Relaxed crystal structures

YbCo3 (R-3m), relaxed in r2SCAN:
{"group": "R-3m", "cell": {"a": 5.043, "c": 23.395}, "sites": [["Yb", "3a", 0, 0, 0], ["Yb", "6c", 0, 0, 0.1425], ["Co", "3b", 0, 0, 0.5], ["Co", "6c", 0, 0, 0.3318], ["Co", "18h", 0.1679, 0.8321, 0.252]]}

FeCo3 (Immm), relaxed in r2SCAN:
{"group": "Immm", "cell": {"a": 3.985, "b": 7.972, "c": 2.816}, "sites": [["Fe", "2a", 0, 0, 0], ["Co", "2d", 0.5, 0, 0.5], ["Co", "4h", 0, 0.2488, 0.5]]}
